Relaxed surfaces of Li2SiO3 (Cmc21)

Miller indices refer to the conventional cell with roughly a = 9.3 Å, b = 5.4 Å, c = 4.7 Å. A slab's termination, or an adsorbate's site, needn't be the most stable one. Unless it was free, the lattice is the bulk crystal's, which may come from another functional.

A (100) slab (12 Li, 18 O and 6 Si atoms), relaxed in r2SCAN+rVV10:
36
Lattice="4.6478 0 0 0 5.3429 0 0 0 26.6236" pbc="T T F"
Li 2.306 1.872 7.139
Li 4.63 3.471 7.139
O 0.439 1.685 7.291
O 2.763 3.658 7.291
O 3.02 0.628 8.613
Si 0.031 0.924 8.624
Si 2.355 4.419 8.624
O 0.696 4.715 8.613
O 0.407 1.641 10.002
O 2.731 3.702 10.002
Li 2.333 1.838 10.271
Li 0.009 3.505 10.271
Li 0.004 0.834 11.687
Li 2.328 4.509 11.687
O 2.732 1.016 11.954
O 0.408 4.327 11.954
Si 2.34 1.752 13.312
O 0.686 2.045 13.312
O 3.01 3.298 13.312
Si 0.016 3.59 13.312
O 2.732 1.016 14.67
O 0.408 4.327 14.67
Li 0.004 0.834 14.937
Li 2.328 4.509 14.937
Li 2.333 1.838 16.353
Li 0.009 3.505 16.353
O 0.407 1.641 16.622
O 2.731 3.702 16.622
O 3.02 0.628 18.01
Si 0.031 0.924 17.999
Si 2.355 4.419 17.999
O 0.696 4.715 18.01
O 0.439 1.685 19.332
O 2.763 3.658 19.332
Li 2.306 1.872 19.485
Li 4.63 3.471 19.485
